Relaxed surfaces of RbCa6Nb16O32 (P2)

Miller indices refer to the conventional cell with roughly a = 24.8 Å, b = 5.9 Å, c = 5.1 Å, beta = 90.2°. A slab's termination, or an adsorbate's site, needn't be the most stable one. Unless it was free, the lattice is the bulk crystal's, which may come from another functional.

A (12-1) slab (30 Ca, 80 Nb, 160 O and 5 Rb atoms), relaxed in r2SCAN with the first 123 atoms held:
275
Lattice="11.7844 0 0 -4.5422 25.0464 0 0 0 29.9864" pbc="T T F"
O 6.915 17.779 12.171
O 1.047 17.863 12.191
O -1.935 15.328 12.429
O 3.968 15.347 12.412
O 6.908 15.328 12.404
O 1.043 15.365 12.428
O -3.513 23.749 12.436
O 2.356 23.813 12.41
O -0.548 23.821 12.483
O 5.339 23.751 12.46
O -3.51 21.229 12.702
O 2.355 21.165 12.689
O 5.339 21.231 12.721
Ca 2.389 0.433 12.788
Ca 5.677 6.383 12.758
O -0.55 21.173 12.761
Nb 1.007 9.38 13.023
Nb 6.951 9.373 13.042
Nb 9.891 9.37 13.014
Nb 3.97 9.367 13.064
Nb -0.45 16.591 13.109
Nb 2.522 16.612 13.141
Nb 8.358 16.604 13.142
Nb 5.433 16.606 13.162
Ca 5.679 0.496 13.382
O 9.972 4.744 13.45
O 4.076 4.803 13.409
Ca -2.15 19.593 13.411
O 7.036 4.746 13.468
O 1.171 4.81 13.481
O 4.074 2.154 13.687
O 7.039 2.226 13.734
O 9.971 2.224 13.71
O 5.442 10.645 13.742
O 1.17 2.162 13.76
O -0.44 10.614 13.783
O 2.502 10.628 13.755
O 8.412 10.648 13.751
O 2.475 8.118 13.985
O 5.459 8.198 14.016
O 8.399 8.201 14.003
Ca 1.131 19.654 13.994
O -0.421 8.121 14.06
Rb 3.952 13.117 14.323
Nb -3.533 22.666 14.265
Nb -0.573 22.669 14.288
Nb 2.387 22.665 14.269
Nb 5.33 22.665 14.262
Nb -0.329 3.572 14.414
Nb 2.631 3.574 14.438
Nb 5.552 3.576 14.44
Nb 8.494 3.575 14.434
O -0.475 18.115 14.642
Ca 9.749 6.587 14.708
O 2.486 18.044 14.703
O 5.424 18.039 14.691
O 8.403 18.129 14.723
O -0.46 15.612 14.944
O 2.479 15.593 14.936
O -2.073 24.079 14.942
O 5.421 15.594 14.961
O 8.399 15.631 14.96
O 0.911 24.017 14.992
O 3.843 24.014 14.968
O 6.808 24.086 15.015
O -2.074 21.431 15.221
O 3.846 21.495 15.234
Ca 9.745 0.699 15.32
Ca 1.248 6.648 15.29
O 6.806 21.438 15.293
O 0.91 21.497 15.253
Nb 5.462 9.635 15.546
Nb -0.458 9.633 15.596
Nb 2.522 9.638 15.574
Nb 8.363 9.645 15.555
Nb 6.906 16.857 15.641
Nb -1.907 16.877 15.674
Nb 1.004 16.871 15.694
Nb 3.929 16.87 15.674
Ca 1.25 0.761 15.915
O -0.353 5.068 15.941
Ca 5.205 19.858 15.943
O 2.608 5.011 16
O 5.543 5.009 15.982
O 8.527 5.075 16.013
O -0.354 2.42 16.219
O 5.543 2.489 16.242
O 8.526 2.427 16.292
O 2.61 2.492 16.266
O -1.927 10.894 16.287
O 1.014 10.91 16.274
O 3.983 10.913 16.283
O 6.916 10.88 16.315
O 9.831 8.383 16.517
O 1.031 8.464 16.548
O 3.971 8.467 16.535
Ca -3.297 19.919 16.526
O 6.935 8.386 16.592
Nb -2.041 22.931 16.801
Nb 0.901 22.93 16.794
Nb 3.823 22.932 16.797
Nb 6.782 22.934 16.82
Nb 7.027 3.837 16.946
Rb -0.477 13.383 16.855
Nb 1.124 3.842 16.972
Nb 4.066 3.841 16.966
Nb 9.986 3.84 16.97
Ca 5.32 6.852 17.24
O -1.942 18.31 17.235
O 0.995 18.304 17.223
O 6.881 18.381 17.174
O 3.974 18.394 17.255
O -1.95 15.859 17.468
O 0.993 15.859 17.493
O 3.97 15.896 17.492
O 6.895 15.878 17.477
O -3.518 24.282 17.524
O -0.585 24.28 17.5
O 5.283 24.344 17.474
O 2.379 24.352 17.547
O 5.282 21.696 17.753
O -3.519 21.762 17.785
O -0.583 21.76 17.767
O 2.432 8.82 6.739
O 5.409 9.449 7.017
Nb 3.923 8.578 7.949
Nb 1.009 8.67 8.038
Nb 9.895 8.715 8.094
Nb 6.943 8.885 8.054
O -0.382 10.036 8.527
O 8.386 10.064 8.572
O 5.554 7.56 8.843
O -0.466 7.542 8.994
O 8.461 7.5 9.01
O 2.508 7.589 9.008
Nb 2.44 22.23 9.307
Nb 5.325 22.221 9.318
Nb -3.523 22.276 9.314
Nb -0.52 22.288 9.308
Rb 1.233 12.652 9.603
O -0.524 17.313 9.749
O 8.428 17.151 9.756
O 5.483 17.45 9.84
O 2.473 17.469 9.789
Ca 6.902 5.975 9.879
O -0.387 14.838 9.946
O 5.425 14.987 9.94
O -2.02 23.535 9.937
O 0.974 23.601 9.913
O 3.901 23.673 9.946
O 2.482 15.037 10.005
Ca -2.037 18.825 9.951
O 6.782 23.575 9.952
O -2.016 21.048 10.079
O 0.916 21.004 10.093
O 6.833 20.988 10.116
O 8.36 14.779 10.205
O 3.89 20.902 10.179
Ca 10.209 6.068 10.349
Ca 6.901 0.313 10.48
Nb -0.403 9.131 10.518
Nb 2.546 9.079 10.488
Nb 5.467 9.062 10.539
Nb 8.404 9.078 10.522
Nb -1.833 15.884 10.495
Nb 6.839 16.075 10.487
Nb 3.933 16.253 10.532
Nb 1.033 16.261 10.567
Ca 10.209 0.293 10.914
O 8.512 4.545 10.908
Ca 2.302 19.299 10.923
O -0.331 4.473 11.074
O 2.622 4.452 11.06
O 5.641 4.564 11.067
O 8.511 1.884 11.187
O 4.015 10.334 11.193
O 1.102 10.39 11.163
O 6.898 10.352 11.189
O 9.868 10.4 11.181
Ca 5.627 19.273 11.182
O -0.333 1.985 11.336
O 2.624 2.003 11.323
O 5.637 1.9 11.359
O 6.93 7.801 11.449
O 4.02 7.824 11.516
O 1.032 7.94 11.453
O 9.904 7.942 11.485
Nb -2.024 22.425 11.73
Nb 0.892 22.421 11.745
Nb 3.865 22.407 11.767
Nb 6.82 22.403 11.767
Nb 1.15 3.303 11.885
Nb 4.077 3.305 11.867
Nb 7.066 3.314 11.919
Nb 9.997 3.308 11.91
Rb 8.308 12.807 12.1
O -1.977 17.768 12.096
O 3.974 17.819 12.1
Ca 2.38 6.308 12.155
Ca 5.346 0.931 17.806
O 2.36 21.727 17.828
Ca 8.615 6.953 17.851
Nb 1.008 9.935 18.124
Nb 9.881 9.983 18.15
Nb 3.908 9.913 18.164
Nb 6.969 9.921 18.185
Nb -0.471 17.114 18.176
Nb 2.476 17.131 18.175
Nb 5.43 17.146 18.179
Nb 8.363 17.115 18.185
Ca 8.621 1.007 18.494
O 1.118 5.264 18.519
O 6.993 5.319 18.473
O 9.966 5.273 18.524
O 4.09 5.326 18.557
O -0.438 11.187 18.635
O 6.994 2.7 18.747
O 5.43 11.033 18.717
O 8.33 11.201 18.663
O 4.095 2.698 18.824
O 1.113 2.766 18.785
O 9.969 2.77 18.794
O 2.509 11.042 18.792
Rb 6.622 13.496 18.773
Ca 0.69 20.211 18.754
O 5.362 8.546 18.896
O -0.455 8.746 18.921
O 8.404 8.782 18.978
Ca 4.049 20.2 19.021
O 2.5 8.55 19.075
Nb -0.601 23.232 19.328
Nb -3.536 23.262 19.311
Nb 2.362 23.213 19.372
Nb 5.308 23.189 19.36
Nb -0.374 4.109 19.472
Nb 2.591 4.1 19.471
Nb 5.561 4.101 19.489
Nb 8.474 4.111 19.499
Ca 0.764 7.158 19.696
O 2.452 18.634 19.83
O 0.832 24.66 19.843
O -0.493 18.545 19.896
O 8.369 18.483 19.907
O 5.429 18.569 19.915
O 3.851 24.483 19.944
O 6.77 24.543 19.919
O 5.396 16.022 20.029
O 2.476 16.072 20.031
O -2.063 24.7 20.025
Ca 4.117 7.24 20.143
O -0.444 16.032 20.056
O 0.84 22.054 20.129
O 8.341 16.026 20.185
O 3.841 22.019 20.161
O 6.824 22.024 20.166
O -2.095 22.1 20.217
Ca 0.762 1.202 20.373
Nb -1.893 17.241 20.625
Nb 1.032 17.321 20.643
Nb 6.82 17.266 20.642
Ca 4.115 1.198 20.741
Nb 3.922 17.318 20.657
Ca -3.499 20.561 20.71
O -0.335 5.575 21.043
O 2.563 5.666 21.024
O 8.465 5.525 21.078
O 5.486 5.571 21.084
O 2.555 2.889 21.319
O -0.343 3.011 21.326
O 8.473 3.06 21.342
O 5.489 2.994 21.355
Nb 1.129 4.367 21.905
Nb 4.013 4.357 21.919
Nb 7.001 4.36 21.898
Nb 9.945 4.371 21.891

A (001) slab (12 Ca, 32 Nb, 64 O and 2 Rb atoms), relaxed in r2SCAN with the first 55 atoms held:
110
Lattice="5.8733 0 0 0 24.9103 0 0 0 27.158" pbc="T T F"
O 5.181 1.626 11.368
O 2.216 1.693 11.379
O 2.213 4.227 11.366
O 5.18 4.289 11.352
Nb 2.221 8.873 11.445
O 2.188 14.862 11.444
O 5.162 14.897 11.434
O 2.212 17.325 11.437
O 5.185 17.406 11.43
Nb 5.116 8.883 11.481
Nb 2.206 21.966 11.523
Nb 5.125 21.968 11.546
Ca 1.079 0.013 12.302
Ca 1.071 5.934 12.269
Ca 1.071 19.004 12.335
Nb 2.206 2.971 13.081
Nb 5.125 2.969 13.058
Nb 5.116 16.054 13.123
O 5.185 7.531 13.174
O 2.212 7.612 13.167
O 5.162 10.04 13.17
O 2.188 10.075 13.16
Nb 2.221 16.064 13.159
O 2.213 20.71 13.238
O 2.216 23.244 13.225
O 5.181 23.311 13.236
O 5.18 20.648 13.252
O 0.691 1.64 13.922
O 3.657 1.707 13.933
O 3.66 4.24 13.921
O 0.692 4.303 13.907
Nb 0.754 8.879 14.04
Nb 3.662 8.887 13.991
O 0.732 14.894 13.998
O 3.676 14.874 14.014
O 3.666 17.334 13.992
O 0.69 17.415 13.978
Nb 0.747 21.981 14.1
Nb 3.666 21.98 14.077
Ca 4.8 5.947 14.824
Ca 4.794 0.027 14.856
Rb 2.169 12.482 14.856
Ca 4.8 19.017 14.888
Nb 0.747 2.983 15.612
Nb 3.666 2.984 15.635
O 0.69 7.549 15.735
O 3.666 7.63 15.72
O 0.732 10.07 15.714
O 3.676 10.09 15.698
Nb 0.754 16.085 15.672
Nb 3.662 16.077 15.721
O 0.692 20.661 15.806
O 3.66 20.724 15.791
O 0.691 23.324 15.79
O 3.657 23.257 15.779
Nb 2.172 2.939 8.125
Nb 5.13 2.94 8.078
Nb 5.123 16.087 8.147
Nb 2.181 16.153 8.163
O 0.673 1.634 8.825
O 3.678 1.639 8.829
O 0.678 4.245 8.807
O 3.681 4.244 8.813
O 0.742 14.87 8.79
O 3.632 14.879 8.801
O 0.658 17.415 8.838
O 3.684 17.411 8.842
Ca 4.883 6.032 9.779
Ca 4.902 19.099 9.85
Ca 4.884 24.826 9.81
Rb 2.132 12.368 10.283
Nb 0.746 2.957 10.529
Nb 3.67 2.959 10.545
Nb 0.743 16.071 10.607
Nb 3.669 16.075 10.62
O 0.606 7.472 10.744
O 3.663 7.567 10.761
O 0.742 9.97 10.752
O 3.652 10.031 10.779
O 0.646 20.64 10.785
O 3.676 20.702 10.794
O 3.673 23.235 10.784
O 0.642 23.297 10.771
O 2.21 14.938 16.342
O 2.199 1.716 16.373
O 5.23 1.655 16.386
O 2.197 4.249 16.363
O 5.226 4.31 16.373
O 5.151 15.023 16.389
O 2.222 17.398 16.394
O 5.279 17.508 16.417
Nb 2.214 8.875 16.537
Nb 5.129 8.901 16.544
Nb 2.202 21.992 16.613
Nb 5.127 21.993 16.629
Ca 0.987 0.125 17.349
Ca 0.968 5.847 17.307
Ca 0.995 18.913 17.391
O 2.193 7.523 18.319
O 5.218 7.523 18.314
O 2.193 20.714 18.349
O 2.195 23.316 18.328
O 5.199 23.322 18.332
O 2.238 10.03 18.387
O 5.144 10.039 18.399
O 5.194 20.713 18.354
Nb 0.752 8.842 19.012
Nb 3.698 8.781 18.99
Nb 3.701 22.018 19.033
Nb 0.743 22.017 19.08

A (10-2) slab (30 Ca, 80 Nb, 160 O and 5 Rb atoms), relaxed in r2SCAN with the first 132 atoms held:
275
Lattice="5.8733 0 0 0 50.1085 0 0 0 30.2346" pbc="T T F"
Nb 0.747 22.31 12.127
Nb 5.125 47.365 12.127
O 5.162 10.336 12.419
O 2.188 10.37 12.406
O 0.732 35.406 12.408
O 3.676 35.425 12.39
O 3.666 17.676 12.494
O 0.69 17.755 12.471
O 2.212 42.735 12.492
O 5.185 42.815 12.476
Ca 1.079 0.274 12.578
Ca 4.794 25.328 12.578
O 5.185 7.841 12.679
O 2.212 7.921 12.664
O 0.732 15.25 12.748
O 0.69 32.901 12.685
O 3.666 32.98 12.662
O 5.162 40.32 12.737
O 3.676 15.231 12.766
O 2.188 40.286 12.75
Nb 5.125 3.291 13.029
Nb 0.747 28.345 13.029
Nb 2.206 3.295 13.051
Nb 3.666 28.349 13.051
Ca 4.8 19.442 13.213
Ca 1.071 44.496 13.214
Nb 0.754 9.27 13.403
Nb 3.662 9.273 13.353
Nb 2.221 34.328 13.362
Nb 5.116 34.341 13.396
O 0.692 4.704 13.737
O 0.691 23.819 13.672
O 3.657 23.751 13.668
O 5.18 29.758 13.737
O 2.216 48.805 13.668
O 5.181 48.873 13.672
O 3.66 4.644 13.757
Rb 2.169 12.938 13.848
O 2.213 29.698 13.757
O 3.66 21.232 13.938
O 2.213 46.286 13.938
O 0.691 2.057 14.024
O 3.657 2.125 14.027
O 0.692 21.171 13.958
O 5.181 27.111 14.024
O 2.216 27.179 14.028
O 5.18 46.226 13.958
Nb 0.754 16.605 14.292
Nb 3.662 16.603 14.342
Nb 5.116 41.643 14.299
Nb 2.221 41.656 14.333
Ca 4.8 6.433 14.482
Ca 1.071 31.488 14.481
Nb 2.206 22.58 14.644
Nb 3.666 47.635 14.644
Nb 5.125 22.584 14.666
Nb 0.747 47.638 14.666
O 0.732 10.626 14.947
O 3.676 10.644 14.929
O 2.188 35.698 14.945
O 2.212 17.954 15.031
O 5.185 18.034 15.016
O 5.162 35.664 14.959
O 3.666 43.004 15.033
O 0.69 43.083 15.01
Ca 4.794 0.547 15.117
Ca 1.079 25.602 15.117
O 0.69 8.12 15.224
O 3.666 8.199 15.202
O 2.212 33.249 15.203
O 5.185 33.169 15.219
O 2.188 15.505 15.29
O 5.162 15.539 15.276
O 0.732 40.578 15.287
O 3.676 40.559 15.306
Nb 0.747 3.565 15.568
Nb 3.666 3.569 15.591
Nb 2.206 28.623 15.591
Nb 5.125 28.619 15.568
Ca 1.071 19.716 15.754
Ca 4.8 44.77 15.752
Nb 2.221 9.548 15.901
Nb 5.116 9.561 15.936
Nb 0.754 34.598 15.942
Nb 3.662 34.601 15.893
O 2.216 24.025 16.207
O 5.181 24.092 16.211
O 0.691 49.147 16.211
O 3.657 49.079 16.207
O 2.213 4.917 16.296
O 5.18 4.978 16.276
O 0.692 30.032 16.276
O 3.66 29.972 16.297
Rb 2.169 38.266 16.387
O 5.18 21.445 16.498
O 2.213 21.506 16.478
O 0.692 46.499 16.498
O 3.66 46.56 16.477
O 5.181 2.331 16.563
O 2.216 2.398 16.567
O 0.691 27.385 16.563
O 3.657 27.452 16.567
Nb 5.116 16.862 16.838
Nb 0.754 41.933 16.832
Nb 2.221 16.875 16.873
Nb 3.662 41.931 16.881
Ca 1.071 6.707 17.02
Ca 4.8 31.761 17.022
Nb 0.747 22.858 17.206
Nb 3.666 22.854 17.184
Nb 2.206 47.908 17.184
Nb 5.125 47.912 17.206
O 2.188 10.918 17.484
O 5.162 10.884 17.498
O 0.69 18.303 17.55
O 0.732 35.954 17.487
O 3.676 35.972 17.468
O 3.666 18.223 17.573
O 2.212 43.282 17.571
O 5.185 43.362 17.555
Ca 1.079 0.821 17.657
O 2.212 8.469 17.743
Ca 4.794 25.875 17.657
O 3.666 33.527 17.741
O 5.185 8.388 17.758
O 0.732 15.797 17.827
O 3.676 15.779 17.845
O 0.69 33.448 17.764
O 2.188 40.833 17.829
O 5.162 40.867 17.815
Nb 5.125 3.839 18.108
Nb 0.747 28.893 18.108
Nb 2.173 2.741 8.124
Nb 5.128 2.735 8.076
Nb 0.745 27.795 8.076
Nb 3.701 27.8 8.123
O 0.677 4.112 8.666
O 3.681 4.11 8.672
O 2.193 29.167 8.673
O 5.196 29.168 8.667
O 0.675 1.516 8.956
O 3.676 1.522 8.959
O 2.197 26.579 8.956
O 5.199 26.574 8.954
Nb 0.736 16.219 9.31
Nb 3.714 16.275 9.334
Nb 5.125 41.182 9.342
Ca 4.93 5.963 9.439
Ca 0.968 31.039 9.443
Nb 2.18 41.258 9.35
O 2.194 17.565 9.906
O 5.211 17.577 9.93
O 0.657 42.571 9.895
O 3.687 42.565 9.899
O 0.751 9.992 9.989
O 3.652 10.052 10.003
O 5.147 15.033 10.033
O 2.235 15.054 10.018
O 2.208 35.141 10.022
O 5.149 35.052 9.996
Ca 0.974 24.966 10.1
O 0.744 40.04 10.081
O 3.63 40.051 10.089
Ca 4.9 50.018 10.101
O 3.685 7.596 10.234
Rb 2.112 12.333 10.22
O 5.259 32.568 10.249
O 2.21 32.683 10.222
O 0.632 7.505 10.257
Nb 0.744 3.009 10.514
Nb 3.669 3.012 10.53
Nb 2.204 28.068 10.53
Nb 5.13 28.067 10.514
Ca 0.953 19.312 10.736
Nb 3.654 34.061 10.747
Ca 4.911 44.346 10.729
Nb 2.227 8.931 10.77
Nb 5.122 8.997 10.811
Nb 0.753 34.056 10.807
O 2.212 4.347 11.224
O 5.174 4.411 11.19
O 2.196 23.495 11.226
O 5.229 23.556 11.211
O 3.661 29.402 11.224
O 0.701 29.467 11.19
O 3.677 48.547 11.225
O 0.644 48.609 11.211
Rb 2.181 37.68 11.441
O 5.176 1.776 11.484
O 2.216 1.859 11.499
O 5.223 20.912 11.498
O 2.197 20.976 11.498
O 0.697 26.831 11.483
O 3.658 26.914 11.498
O 0.647 45.963 11.497
O 3.678 46.026 11.495
Nb 5.129 16.339 11.795
Nb 2.214 16.371 11.798
Nb 0.744 41.4 11.796
Nb 3.668 41.408 11.81
Ca 1.107 6.164 11.984
Ca 4.759 31.231 11.97
Nb 3.657 22.308 12.075
Nb 2.216 47.359 12.075
Nb 2.216 3.844 18.16
Nb 3.657 28.899 18.16
Ca 4.759 19.973 18.265
Ca 1.121 45.027 18.277
Nb 0.744 9.803 18.438
Nb 3.668 9.795 18.424
Nb 2.215 34.85 18.425
Nb 5.128 34.877 18.431
O 0.647 5.241 18.738
O 3.678 5.178 18.74
O 3.658 24.289 18.737
O 2.195 30.233 18.74
O 5.226 30.295 18.739
O 2.216 49.344 18.736
Rb 2.18 13.524 18.805
O 0.697 24.373 18.752
O 5.176 49.428 18.751
O 0.644 2.595 19.024
O 3.677 2.656 19.009
O 0.701 21.737 19.045
O 3.661 21.801 19.011
O 5.229 27.649 19.024
O 2.196 27.71 19.01
O 5.174 46.792 19.045
O 2.213 46.857 19.012
Nb 0.753 17.148 19.428
Nb 5.082 42.176 19.446
Ca 4.911 6.858 19.506
Nb 3.654 17.143 19.488
Ca 0.961 31.911 19.508
Nb 2.267 42.179 19.498
Nb 2.204 23.136 19.704
Nb 5.13 23.137 19.72
Nb 0.744 48.193 19.72
Nb 3.67 48.191 19.705
O 2.21 18.521 20.013
O 5.259 18.636 19.985
O 3.648 43.62 19.989
O 0.603 43.652 19.972
Ca 4.899 1.184 20.135
O 3.63 11.153 20.145
Ca 0.974 26.238 20.134
O 0.732 41.173 20.121
O 0.744 11.164 20.152
O 2.207 16.063 20.213
O 5.149 16.152 20.239
O 2.239 36.186 20.159
O 5.141 36.198 20.169
O 0.657 8.632 20.338
O 3.687 8.639 20.336
O 2.189 33.691 20.348
O 5.218 33.69 20.344
O 3.671 41.188 20.341
Ca 0.968 20.165 20.792
Ca 4.911 45.227 20.79
Nb 2.179 9.945 20.883
Nb 5.125 10.021 20.892
Nb 3.698 35.01 20.876
Nb 0.751 35.077 20.891
O 2.197 24.625 21.278
O 5.199 24.63 21.281
O 0.675 49.685 21.28
O 3.677 49.68 21.278
O 2.193 22.037 21.562
O 5.196 22.036 21.568
O 0.678 47.088 21.566
O 3.681 47.091 21.561
Nb 3.701 23.405 22.111
Nb 2.173 48.459 22.111
Nb 0.745 23.41 22.159
Nb 5.129 48.464 22.158

A (221) slab (30 Ca, 80 Nb, 160 O and 5 Rb atoms), relaxed in r2SCAN with the first 129 atoms held:
275
Lattice="11.7844 0 0 -3.0408 25.412 0 0 0 30.3292" pbc="T T F"
Nb -0.297 2.689 12.394
Nb 2.625 2.69 12.397
Nb 5.567 2.691 12.39
Nb 8.528 2.694 12.37
Ca 3.777 25.094 12.376
Nb 1.052 16.012 12.521
Rb 5.453 12.334 12.641
Nb 4.023 16.022 12.558
Nb 6.934 16.01 12.576
Nb 9.859 16.014 12.556
Nb 1.043 8.628 12.814
Nb 4.024 8.64 12.795
Nb 6.964 8.645 12.768
Nb 9.864 8.653 12.779
Nb -0.525 21.967 12.941
Nb 2.397 21.968 12.944
Nb 8.317 21.965 12.948
Nb 5.357 21.963 12.968
Ca 7.067 24.975 12.962
O -0.452 7.16 13.32
O 8.437 7.141 13.392
O 2.532 7.228 13.374
O 5.472 7.235 13.362
O 3.856 20.502 13.487
O -2.009 20.56 13.52
O 6.84 20.556 13.538
Ca 6.822 5.484 13.552
O 0.952 20.488 13.559
O 8.503 1.055 13.749
Ca -0.649 18.786 13.706
O 5.599 1.04 13.821
O 2.615 1.115 13.792
O 11.467 1.11 13.815
O 2.515 9.645 13.843
O -0.425 9.625 13.85
O 5.485 9.645 13.852
O 8.417 9.603 13.873
O 1.041 14.529 13.98
O 3.98 14.513 13.966
O 6.923 14.506 13.99
O 9.9 14.542 14
O -2.011 23.043 14.019
O 6.841 23.039 14.042
O 3.857 23.113 14.013
Ca 10.105 5.368 14.126
O 0.953 23.098 14.085
O -0.32 3.594 14.314
O 2.616 3.597 14.296
O 5.6 3.651 14.346
O 8.504 3.665 14.275
Ca 2.633 18.67 14.281
O 1.026 17.008 14.44
O 3.988 16.922 14.476
O 6.926 16.92 14.464
O -1.88 16.997 14.521
Nb 1.139 2.188 14.886
Nb 4.099 2.19 14.866
Nb 7.059 2.186 14.889
Nb 9.981 2.187 14.892
Ca -0.652 24.59 14.871
Nb 8.408 15.508 15.016
Rb 1.024 11.83 15.137
Nb -0.405 15.518 15.054
Nb 2.506 15.507 15.071
Nb 5.43 15.511 15.052
Nb -0.405 8.136 15.291
Nb 2.535 8.142 15.263
Nb 5.435 8.149 15.274
Nb 8.399 8.124 15.31
Nb -2.032 21.464 15.44
Nb 3.889 21.462 15.443
Nb 6.831 21.463 15.437
Nb 0.928 21.459 15.463
Ca 2.638 24.472 15.458
O 6.904 6.657 15.815
O 4.008 6.637 15.888
O 1.043 6.731 15.857
O 9.888 6.724 15.869
Ca 2.393 4.98 16.048
O -0.572 19.999 15.983
O 2.412 20.052 16.033
O 5.347 20.056 16.015
O 8.307 19.984 16.054
O 4.074 0.552 16.244
Ca 6.707 18.282 16.202
O 1.17 0.537 16.316
O 7.039 0.606 16.31
O 9.971 0.611 16.287
O 1.056 9.141 16.348
O 6.931 9.121 16.346
O 9.871 9.141 16.339
O 3.989 9.099 16.369
O -0.448 14.01 16.462
O 2.494 14.003 16.486
O 5.472 14.039 16.496
O 8.397 14.025 16.476
O 2.412 22.535 16.537
O 5.345 22.54 16.514
O -0.572 22.609 16.508
Ca 5.677 4.864 16.621
O 8.309 22.595 16.581
O 1.171 3.147 16.842
O 7.036 3.09 16.81
O 9.972 3.094 16.792
O 4.076 3.162 16.771
Ca -1.796 18.166 16.777
O 8.382 16.504 16.936
O -0.441 16.419 16.972
O 2.497 16.417 16.959
O 5.476 16.493 17.016
Nb 2.631 1.682 17.385
Nb 5.552 1.683 17.388
Nb 8.494 1.684 17.381
Nb 11.455 1.687 17.362
Ca 6.704 24.086 17.367
Nb 1.002 15.007 17.548
Nb 3.979 15.005 17.512
Nb 6.951 15.015 17.55
Rb 8.38 11.327 17.632
Nb 9.861 15.003 17.567
Nb 1.007 7.645 17.77
Nb 3.97 7.621 17.805
Nb 6.951 7.633 17.786
Nb 9.891 7.638 17.759
Nb -0.54 20.958 17.939
Nb 2.402 20.96 17.932
Nb 5.324 20.96 17.935
Nb 8.284 20.956 17.959
Ca -1.79 23.968 17.953
Nb 2.439 22.942 8.096
Nb 5.383 22.946 8.09
Nb -0.53 22.955 8.084
Nb 8.376 22.961 8.072
O -1.954 21.437 8.529
O 0.939 21.539 8.539
O 6.896 21.546 8.5
O 3.914 21.583 8.527
Ca 8.268 19.71 8.931
O 0.976 15.444 9.009
O 6.988 15.626 9
O 9.879 15.622 9.043
O 3.915 24.019 9.016
O 6.895 24.091 9.021
O 4.045 15.249 9.143
O 0.941 24.074 9.052
O -1.956 24.193 9.091
Ca -0.136 19.634 9.344
O 3.974 17.645 9.491
O 1.095 17.877 9.615
O -1.865 18.11 9.555
O 7.074 18.041 9.688
Nb 5.431 16.289 9.79
Nb 2.372 16.313 9.853
Nb 8.521 16.588 9.974
Ca 11.312 0.218 10.116
Nb -0.428 16.539 10.062
Nb -0.375 9.052 10.349
Rb 9.959 12.996 10.311
Nb 5.473 9.026 10.366
Nb 8.434 9.021 10.355
Nb 2.509 9.057 10.379
Ca 2.869 0.099 10.514
Nb -1.992 22.467 10.479
Nb 0.973 22.464 10.479
Nb 3.91 22.461 10.453
Nb 6.822 22.465 10.462
O 1.084 7.575 10.816
O 3.973 7.664 10.817
O 6.954 7.723 10.792
O 9.95 7.658 10.777
Ca 3.722 19.189 11.001
O 8.286 21.014 10.992
O -0.516 21.071 11.038
O 2.418 21.058 11.031
O 6.958 10.177 11.136
O 5.379 20.991 11.068
O 4.017 10.151 11.212
O 9.903 10.159 11.164
O 1.149 1.542 11.268
Ca -0.46 5.843 11.276
O 1.05 10.13 11.27
O 10.068 1.502 11.444
O 2.606 15.072 11.43
O 5.478 15.057 11.377
O 8.356 15.061 11.4
O 4.084 1.599 11.457
O 7.054 1.621 11.464
O -0.444 15.01 11.472
O -0.517 23.537 11.539
O 2.416 23.534 11.528
O 8.294 23.613 11.511
O 5.395 23.585 11.589
Ca 2.873 5.804 11.692
O 1.154 4.179 11.803
O 5.432 17.44 11.844
Ca 6.992 19.13 11.807
O 7.054 4.032 11.954
O 4.086 4.053 11.952
O 10.069 4.141 11.971
O -0.419 17.42 11.968
O 8.389 17.416 11.987
O 2.604 17.479 12.052
O 2.423 6.175 18.313
O 8.43 6.242 18.345
O -0.405 6.193 18.43
O 5.458 6.225 18.367
O 6.744 19.509 18.357
O -2.027 19.617 18.375
O 0.941 19.596 18.377
Ca 9.805 4.531 18.512
O 3.872 19.472 18.526
Ca 2.153 17.845 18.637
O 11.416 0.063 18.74
O 8.517 0.036 18.818
O 2.612 0.116 18.802
O 5.543 0.114 18.791
O 2.444 8.586 18.915
O 5.47 8.642 18.862
O 8.486 8.585 18.93
O -2.026 22.028 18.865
O 0.943 22.051 18.872
O 6.743 22.148 18.886
O -0.449 8.55 18.998
O 3.971 13.51 19.086
O 6.905 13.495 19.115
Ca 5.484 17.81 19.052
O 3.878 22.108 19.061
O 1.047 13.506 19.158
O 9.835 13.47 19.182
O 2.604 2.592 19.296
O 5.544 2.579 19.289
O 8.527 2.636 19.336
O 11.427 2.654 19.262
Ca 1.26 4.44 19.278
O 1.046 15.985 19.529
O 6.876 16.008 19.541
O 3.951 16.083 19.503
O 9.866 15.909 19.558
Nb 4.053 1.189 19.85
Rb 3.909 10.74 19.775
Ca 2.158 23.552 19.815
Nb 1.117 1.187 19.877
Nb 7.02 1.184 19.85
Nb 9.989 1.183 19.867
Nb -0.449 14.594 19.957
Nb 2.528 14.62 19.966
Nb 5.426 14.611 19.984
Nb 8.357 14.619 19.975
Ca 5.499 23.431 20.213
Nb 5.47 7.112 20.27
Nb 8.289 7.102 20.381
Nb 2.657 7.251 20.447
O 9.75 5.64 20.637
Nb -0.385 7.371 20.582
O 3.969 5.758 20.735
O 6.916 5.531 20.756
O 1.043 5.963 20.816
Ca 5.204 4.003 20.996
O 1.029 8.361 21.231
O 3.942 24.871 21.238
O 6.929 7.98 21.339
O 4.026 8.217 21.276
O -1.927 25.041 21.314
O 1.046 24.991 21.277
O 6.875 24.971 21.309
Ca 8.564 3.957 21.391
O 9.841 8.035 21.356
O 1.112 2.064 21.804
O 4.089 2.113 21.79
O 9.918 2.105 21.826
O 6.986 2.222 21.796
Nb 2.59 0.709 22.233
Nb 5.559 0.699 22.245
Nb 11.429 0.703 22.239
Nb 8.435 0.693 22.256
